Relaxed structures from a DFT study of Ru(C6H6)(tmm) adsorbed on Ru(0001) precovered with 12.6 O per nm²

They can include metastable forms and reference structures, such as a clean host or a free molecule. Learned potentials proposed many of the starting structures, and made any amorphous part.

A slab (C10H12O20Ru101, net moment 0.5 μB), relaxed in rev-vdW-DF2 with the first 50 atoms held:
143
Lattice="13.5531 0 0 -6.7765 11.7373 0 0 0 27.5" pbc="T T F"
Ru 0 1.565 6
Ru 2.711 1.565 6
Ru 5.421 1.565 6
Ru 8.132 1.565 6
Ru 10.842 1.565 6
Ru -1.355 3.912 6
Ru 1.355 3.912 6
Ru 4.066 3.912 6
Ru 6.777 3.912 6
Ru 9.487 3.912 6
Ru -2.711 6.26 6
Ru 0 6.26 6
Ru 2.711 6.26 6
Ru 5.421 6.26 6
Ru 8.132 6.26 6
Ru -4.066 8.607 6
Ru -1.355 8.607 6
Ru 1.355 8.607 6
Ru 4.066 8.607 6
Ru 6.776 8.607 6
Ru -5.421 10.955 6
Ru -2.711 10.955 6
Ru 0 10.955 6
Ru 2.711 10.955 6
Ru 5.421 10.955 6
Ru 1.355 0.782 8.138
Ru 4.066 0.782 8.138
Ru 6.777 0.782 8.138
Ru 9.487 0.782 8.138
Ru 12.198 0.782 8.138
Ru 0 3.13 8.138
Ru 2.711 3.13 8.138
Ru 5.421 3.13 8.138
Ru 8.132 3.13 8.138
Ru 10.843 3.13 8.138
Ru -1.355 5.477 8.138
Ru 1.355 5.477 8.138
Ru 4.066 5.477 8.138
Ru 6.777 5.477 8.138
Ru 9.487 5.477 8.138
Ru -2.711 7.825 8.138
Ru 0 7.825 8.138
Ru 2.711 7.825 8.138
Ru 5.421 7.825 8.138
Ru 8.132 7.825 8.138
Ru -4.066 10.172 8.138
Ru -1.355 10.172 8.138
Ru 1.355 10.172 8.138
Ru 4.066 10.172 8.138
Ru 6.777 10.172 8.138
Ru 5.436 1.558 10.248
Ru 9.474 3.928 10.242
Ru 5.428 10.928 10.244
Ru 0.01 1.563 10.28
Ru 2.717 1.58 10.26
Ru 8.128 1.576 10.256
Ru 10.842 1.561 10.286
Ru -1.349 3.908 10.278
Ru 1.381 3.922 10.261
Ru 4.068 3.909 10.272
Ru 6.785 3.907 10.319
Ru 5.414 6.249 10.251
Ru -2.728 6.26 10.269
Ru 0.022 6.257 10.271
Ru 2.711 6.255 10.271
Ru 8.14 6.26 10.274
Ru -4.065 8.599 10.266
Ru -1.356 8.6 10.272
Ru 1.358 8.611 10.272
Ru 4.066 8.619 10.322
Ru 6.79 8.616 10.281
Ru -5.434 10.941 10.255
Ru 2.72 10.945 10.255
Ru -2.71 10.954 10.321
Ru 0.007 10.959 10.273
Ru 1.381 0.767 12.388
Ru 4.075 0.755 12.435
Ru 9.483 0.777 12.409
Ru 12.198 0.889 12.437
Ru -0.089 3.073 12.447
Ru 5.45 3.138 12.443
Ru 8.14 3.122 12.423
Ru 10.941 3.071 12.43
Ru 6.786 5.445 12.438
Ru -1.36 5.473 12.39
Ru 2.747 7.842 12.442
Ru 5.394 7.843 12.429
Ru -4.038 10.177 12.438
Ru -1.39 10.19 12.43
Ru 4.066 10.185 12.437
Ru 6.755 0.804 12.474
Ru 2.687 3.109 12.488
Ru 1.335 5.446 12.488
Ru 9.492 5.436 12.469
Ru 4.095 5.489 12.468
Ru 0.01 7.832 12.507
Ru 8.129 7.821 12.53
Ru -2.719 7.858 12.498
Ru 1.388 10.158 12.493
Ru 6.749 10.2 12.473
O 9.551 3.828 13.648
O 2.693 1.506 13.675
O 5.401 1.579 13.691
O 8.155 1.598 13.674
O 1.258 3.835 13.685
O 4.113 3.915 13.675
O -2.688 6.208 13.664
O -0.043 6.201 13.673
O 8.117 6.173 13.701
O 2.742 6.288 13.678
O 5.448 6.273 13.673
O 1.434 8.596 13.714
O 6.692 8.628 13.688
O -4.047 8.668 13.732
O -1.372 8.671 13.704
O -5.404 10.993 13.658
O -0.047 10.956 13.664
O 2.766 10.979 13.698
O 5.39 11.051 13.655
O 12.19 2.344 13.844
H -2.506 4.774 16.216
H -0.41 3.401 16.281
C -0.348 4.489 16.34
C -1.534 5.263 16.293
C 0.92 5.12 16.442
H 1.831 4.525 16.462
C 0.984 6.539 16.516
C -1.455 6.671 16.455
H -2.37 7.265 16.482
C -0.189 7.322 16.506
H 1.955 7.026 16.616
H -0.13 8.408 16.577
Ru -0.351 5.788 18.182
C -0.467 4.37 19.838
H 1.917 5.549 19.806
C 1.061 6.226 19.788
H 0.357 3.656 19.891
H 1.285 7.289 19.893
H -1.466 3.95 19.972
C -1.296 6.663 19.952
H -2.329 6.337 20.092
H -1.114 7.73 20.089
C -0.224 5.739 20.212

A slab (C10H12O20Ru101, net moment 0.5 μB), relaxed in rev-vdW-DF2 with the first 50 atoms held:
143
Lattice="13.5531 0 0 -6.7765 11.7373 0 0 0 27.5" pbc="T T F"
Ru 0 1.565 6
Ru 2.711 1.565 6
Ru 5.421 1.565 6
Ru 8.132 1.565 6
Ru 10.842 1.565 6
Ru -1.355 3.912 6
Ru 1.355 3.912 6
Ru 4.066 3.912 6
Ru 6.777 3.912 6
Ru 9.487 3.912 6
Ru -2.711 6.26 6
Ru 0 6.26 6
Ru 2.711 6.26 6
Ru 5.421 6.26 6
Ru 8.132 6.26 6
Ru -4.066 8.607 6
Ru -1.355 8.607 6
Ru 1.355 8.607 6
Ru 4.066 8.607 6
Ru 6.776 8.607 6
Ru -5.421 10.955 6
Ru -2.711 10.955 6
Ru 0 10.955 6
Ru 2.711 10.955 6
Ru 5.421 10.955 6
Ru 1.355 0.782 8.138
Ru 4.066 0.782 8.138
Ru 6.777 0.782 8.138
Ru 9.487 0.782 8.138
Ru 12.198 0.782 8.138
Ru 0 3.13 8.138
Ru 2.711 3.13 8.138
Ru 5.421 3.13 8.138
Ru 8.132 3.13 8.138
Ru 10.843 3.13 8.138
Ru -1.355 5.477 8.138
Ru 1.355 5.477 8.138
Ru 4.066 5.477 8.138
Ru 6.777 5.477 8.138
Ru 9.487 5.477 8.138
Ru -2.711 7.825 8.138
Ru 0 7.825 8.138
Ru 2.711 7.825 8.138
Ru 5.421 7.825 8.138
Ru 8.132 7.825 8.138
Ru -4.066 10.172 8.138
Ru -1.355 10.172 8.138
Ru 1.355 10.172 8.138
Ru 4.066 10.172 8.138
Ru 6.777 10.172 8.138
Ru 5.436 1.558 10.247
Ru 9.474 3.929 10.243
Ru 5.428 10.927 10.244
Ru 0.01 1.565 10.278
Ru 2.72 1.582 10.258
Ru 8.127 1.576 10.255
Ru 10.842 1.561 10.282
Ru -1.349 3.911 10.278
Ru 1.381 3.924 10.263
Ru 4.068 3.909 10.272
Ru 6.784 3.907 10.317
Ru 5.413 6.25 10.251
Ru -2.726 6.26 10.271
Ru 0.022 6.257 10.275
Ru 2.71 6.254 10.273
Ru 8.14 6.26 10.274
Ru -4.065 8.599 10.266
Ru -1.355 8.599 10.274
Ru 1.356 8.61 10.273
Ru 4.066 8.619 10.322
Ru 6.789 8.616 10.28
Ru -5.434 10.939 10.252
Ru 2.72 10.944 10.255
Ru -2.709 10.953 10.32
Ru 0.007 10.959 10.273
Ru 1.382 0.765 12.377
Ru 4.076 0.753 12.433
Ru 9.483 0.778 12.405
Ru 12.197 0.888 12.432
Ru -0.089 3.076 12.448
Ru 5.449 3.138 12.443
Ru 8.136 3.121 12.42
Ru 10.939 3.071 12.42
Ru 6.787 5.445 12.437
Ru -1.353 5.475 12.401
Ru 2.747 7.842 12.442
Ru 5.394 7.844 12.429
Ru -4.038 10.179 12.438
Ru -1.39 10.189 12.431
Ru 4.067 10.184 12.438
Ru 6.755 0.804 12.473
Ru 2.684 3.113 12.489
Ru 1.33 5.448 12.501
Ru 9.494 5.44 12.47
Ru 4.094 5.489 12.469
Ru 0.01 7.825 12.52
Ru 8.127 7.823 12.53
Ru -2.72 7.856 12.501
Ru 1.387 10.158 12.493
Ru 6.749 10.199 12.471
O 9.548 3.827 13.639
O 2.693 1.505 13.671
O 5.401 1.578 13.69
O 8.155 1.597 13.674
O 1.255 3.833 13.696
O 4.112 3.914 13.674
O -2.684 6.207 13.667
O -0.043 6.199 13.703
O 8.117 6.174 13.7
O 2.744 6.289 13.677
O 5.449 6.274 13.671
O 1.437 8.598 13.712
O 6.691 8.631 13.691
O -4.049 8.671 13.728
O -1.374 8.672 13.702
O -5.406 10.995 13.659
O -0.047 10.957 13.663
O 2.768 10.981 13.698
O 5.392 11.053 13.661
O 12.187 2.339 13.842
H 0.671 1.274 15.077
H 10.105 2.081 15.438
H -2.119 4.294 15.414
C 0.483 1.325 16.146
H 6.025 11.276 16.16
H 1.457 3.253 16.363
C 10.179 2.124 16.525
C -2.112 4.227 16.502
C 13.221 0.345 16.764
C 0.922 2.455 16.878
H -1.739 5.107 17.027
H 9.585 1.388 17.069
Ru -1.299 2.317 17.218
C 10.502 3.367 17.168
C 12.983 0.398 18.166
C 0.678 2.533 18.277
C 10.792 3.208 18.568
H 5.602 11.371 18.654
C -0.065 1.496 18.905
H 1.022 3.391 18.852
H 10.231 2.47 19.144
H 11.183 4.061 19.126
H -0.306 1.581 19.965

A slab (C10H12O20Ru101, net moment 0.5 μB), relaxed in rev-vdW-DF2 with the first 50 atoms held:
143
Lattice="13.5531 0 0 -6.7765 11.7373 0 0 0 27.5" pbc="T T F"
Ru 0 1.565 6
Ru 2.711 1.565 6
Ru 5.421 1.565 6
Ru 8.132 1.565 6
Ru 10.842 1.565 6
Ru -1.355 3.912 6
Ru 1.355 3.912 6
Ru 4.066 3.912 6
Ru 6.777 3.912 6
Ru 9.487 3.912 6
Ru -2.711 6.26 6
Ru 0 6.26 6
Ru 2.711 6.26 6
Ru 5.421 6.26 6
Ru 8.132 6.26 6
Ru -4.066 8.607 6
Ru -1.355 8.607 6
Ru 1.355 8.607 6
Ru 4.066 8.607 6
Ru 6.776 8.607 6
Ru -5.421 10.955 6
Ru -2.711 10.955 6
Ru 0 10.955 6
Ru 2.711 10.955 6
Ru 5.421 10.955 6
Ru 1.355 0.782 8.138
Ru 4.066 0.782 8.138
Ru 6.777 0.782 8.138
Ru 9.487 0.782 8.138
Ru 12.198 0.782 8.138
Ru 0 3.13 8.138
Ru 2.711 3.13 8.138
Ru 5.421 3.13 8.138
Ru 8.132 3.13 8.138
Ru 10.843 3.13 8.138
Ru -1.355 5.477 8.138
Ru 1.355 5.477 8.138
Ru 4.066 5.477 8.138
Ru 6.777 5.477 8.138
Ru 9.487 5.477 8.138
Ru -2.711 7.825 8.138
Ru 0 7.825 8.138
Ru 2.711 7.825 8.138
Ru 5.421 7.825 8.138
Ru 8.132 7.825 8.138
Ru -4.066 10.172 8.138
Ru -1.355 10.172 8.138
Ru 1.355 10.172 8.138
Ru 4.066 10.172 8.138
Ru 6.777 10.172 8.138
Ru 5.435 1.558 10.247
Ru 9.475 3.929 10.241
Ru 5.428 10.927 10.244
Ru 0.011 1.564 10.28
Ru 2.718 1.581 10.261
Ru 8.127 1.575 10.254
Ru 10.843 1.56 10.282
Ru -1.347 3.911 10.279
Ru 1.381 3.924 10.262
Ru 4.066 3.909 10.272
Ru 6.783 3.908 10.315
Ru 5.413 6.25 10.251
Ru -2.725 6.26 10.27
Ru 0.022 6.257 10.276
Ru 2.71 6.253 10.272
Ru 8.14 6.261 10.272
Ru -4.065 8.599 10.266
Ru -1.355 8.6 10.274
Ru 1.356 8.61 10.273
Ru 4.067 8.619 10.322
Ru 6.789 8.617 10.28
Ru -5.434 10.941 10.255
Ru 2.72 10.944 10.255
Ru -2.71 10.954 10.321
Ru 0.007 10.958 10.272
Ru 1.381 0.766 12.389
Ru 4.076 0.755 12.436
Ru 9.484 0.777 12.405
Ru 12.198 0.888 12.434
Ru 5.45 3.137 12.442
Ru 8.133 3.118 12.41
Ru 10.944 3.068 12.417
Ru 6.784 5.444 12.434
Ru -1.354 5.474 12.402
Ru 2.747 7.842 12.442
Ru 5.394 7.842 12.43
Ru -4.038 10.177 12.439
Ru -1.391 10.188 12.432
Ru 4.066 10.185 12.438
Ru 6.752 0.803 12.47
Ru -0.087 3.074 12.45
Ru 2.684 3.111 12.494
Ru 1.33 5.448 12.5
Ru 9.495 5.443 12.463
Ru 4.095 5.489 12.469
Ru 0.01 7.825 12.519
Ru 8.128 7.824 12.527
Ru -2.72 7.855 12.5
Ru 1.387 10.158 12.493
Ru 6.749 10.199 12.475
O 9.546 3.825 13.617
O 2.694 1.504 13.674
O 5.404 1.579 13.695
O 8.153 1.595 13.67
O 1.256 3.836 13.692
O 4.115 3.914 13.675
O -2.686 6.204 13.67
O -0.044 6.199 13.701
O 8.116 6.174 13.697
O 2.744 6.289 13.675
O 5.451 6.271 13.675
O 1.436 8.597 13.711
O 6.691 8.627 13.689
O -4.05 8.668 13.73
O -1.375 8.671 13.703
O -5.404 10.992 13.659
O -0.047 10.957 13.664
O 2.766 10.982 13.7
O 5.39 11.052 13.657
O 12.186 2.341 13.841
H 11.117 1.992 16.398
C 8.965 2.346 16.43
C 10.325 2.742 16.383
H 6.881 3.009 16.366
C 7.926 3.32 16.371
C 10.652 4.121 16.435
C 8.27 4.69 16.375
C 9.628 5.105 16.41
H 7.48 5.443 16.389
H 9.88 6.165 16.425
H 8.709 1.287 16.463
H -1.856 4.43 16.473
Ru 9.269 3.727 18.162
H 7.143 4.763 19.661
C 8.222 4.925 19.656
H 8.551 5.965 19.685
H 7.551 2.364 19.945
C 8.622 2.568 19.903
C 10.48 4.15 19.93
H -2.701 5.173 19.997
H 9.274 1.72 20.119
H 11.209 3.366 20.147
C 9.085 3.902 20.18

A slab (C10H12O20Ru101, net moment 0.5 μB), relaxed in rev-vdW-DF2 with the first 50 atoms held:
143
Lattice="13.5531 0 0 -6.7765 11.7373 0 0 0 27.5" pbc="T T F"
Ru 0 1.565 6
Ru 2.711 1.565 6
Ru 5.421 1.565 6
Ru 8.132 1.565 6
Ru 10.842 1.565 6
Ru -1.355 3.912 6
Ru 1.355 3.912 6
Ru 4.066 3.912 6
Ru 6.777 3.912 6
Ru 9.487 3.912 6
Ru -2.711 6.26 6
Ru 0 6.26 6
Ru 2.711 6.26 6
Ru 5.421 6.26 6
Ru 8.132 6.26 6
Ru -4.066 8.607 6
Ru -1.355 8.607 6
Ru 1.355 8.607 6
Ru 4.066 8.607 6
Ru 6.776 8.607 6
Ru -5.421 10.955 6
Ru -2.711 10.955 6
Ru 0 10.955 6
Ru 2.711 10.955 6
Ru 5.421 10.955 6
Ru 1.355 0.782 8.138
Ru 4.066 0.782 8.138
Ru 6.777 0.782 8.138
Ru 9.487 0.782 8.138
Ru 12.198 0.782 8.138
Ru 0 3.13 8.138
Ru 2.711 3.13 8.138
Ru 5.421 3.13 8.138
Ru 8.132 3.13 8.138
Ru 10.843 3.13 8.138
Ru -1.355 5.477 8.138
Ru 1.355 5.477 8.138
Ru 4.066 5.477 8.138
Ru 6.777 5.477 8.138
Ru 9.487 5.477 8.138
Ru -2.711 7.825 8.138
Ru 0 7.825 8.138
Ru 2.711 7.825 8.138
Ru 5.421 7.825 8.138
Ru 8.132 7.825 8.138
Ru -4.066 10.172 8.138
Ru -1.355 10.172 8.138
Ru 1.355 10.172 8.138
Ru 4.066 10.172 8.138
Ru 6.777 10.172 8.138
Ru 5.436 1.558 10.248
Ru 9.474 3.929 10.243
Ru 5.428 10.927 10.244
Ru 0.011 1.563 10.279
Ru 2.718 1.581 10.26
Ru 8.128 1.576 10.256
Ru 10.842 1.561 10.284
Ru -1.349 3.91 10.278
Ru 1.381 3.923 10.262
Ru 4.068 3.908 10.272
Ru 6.785 3.906 10.318
Ru 5.414 6.25 10.25
Ru -2.728 6.26 10.269
Ru 0.023 6.258 10.272
Ru 2.711 6.253 10.271
Ru 8.141 6.26 10.274
Ru -4.065 8.599 10.266
Ru -1.355 8.6 10.273
Ru 1.356 8.611 10.271
Ru 4.067 8.62 10.32
Ru 6.79 8.616 10.28
Ru -5.434 10.941 10.255
Ru 2.72 10.945 10.255
Ru -2.71 10.954 10.321
Ru 0.007 10.959 10.273
Ru 1.381 0.766 12.388
Ru 4.075 0.755 12.436
Ru 9.483 0.778 12.407
Ru 12.198 0.886 12.432
Ru -0.088 3.072 12.445
Ru 5.45 3.137 12.443
Ru 8.14 3.122 12.423
Ru 10.94 3.07 12.426
Ru 6.787 5.445 12.437
Ru -1.352 5.478 12.394
Ru 2.748 7.844 12.437
Ru 5.394 7.843 12.429
Ru -4.039 10.177 12.438
Ru -1.39 10.188 12.432
Ru 4.066 10.185 12.436
Ru 6.755 0.804 12.473
Ru 2.685 3.111 12.491
Ru 1.328 5.447 12.494
Ru 9.495 5.436 12.472
Ru 4.097 5.488 12.465
Ru 0.01 7.827 12.515
Ru 8.129 7.821 12.53
Ru -2.719 7.858 12.499
Ru 1.387 10.159 12.491
Ru 6.75 10.199 12.473
O 9.553 3.826 13.646
O 2.693 1.506 13.675
O 5.402 1.578 13.691
O 8.155 1.598 13.673
O 1.253 3.835 13.69
O 4.114 3.914 13.675
O -2.683 6.209 13.668
O -0.041 6.202 13.701
O 8.118 6.172 13.701
O 2.744 6.288 13.671
O 5.449 6.272 13.671
O 1.437 8.598 13.71
O 6.692 8.628 13.688
O -4.048 8.669 13.73
O -1.373 8.67 13.707
O -5.404 10.993 13.659
O -0.047 10.957 13.662
O 2.766 10.98 13.696
O 5.391 11.051 13.654
O 12.191 2.336 13.841
H -1.387 4.405 15.13
H 2.576 4.755 15.7
H 1.693 7.152 15.735
C -1.329 4.53 16.208
H -1.955 6.61 16.155
H -0.476 2.56 16.525
C 2.476 4.761 16.786
C -1.639 5.784 16.793
C 1.633 7.055 16.82
C -0.797 3.486 17.003
H 2.904 3.903 17.307
Ru 0.454 5.309 17.428
H 1.403 7.971 17.369
C 2.369 6.014 17.482
C -1.576 5.947 18.207
C -0.699 3.642 18.413
H -1.839 6.899 18.665
C 2.004 5.86 18.865
H -0.294 2.842 19.031
C -1.093 4.877 18.998
H 2.398 5.009 19.424
H 1.756 6.748 19.448
H -0.967 5.022 20.072
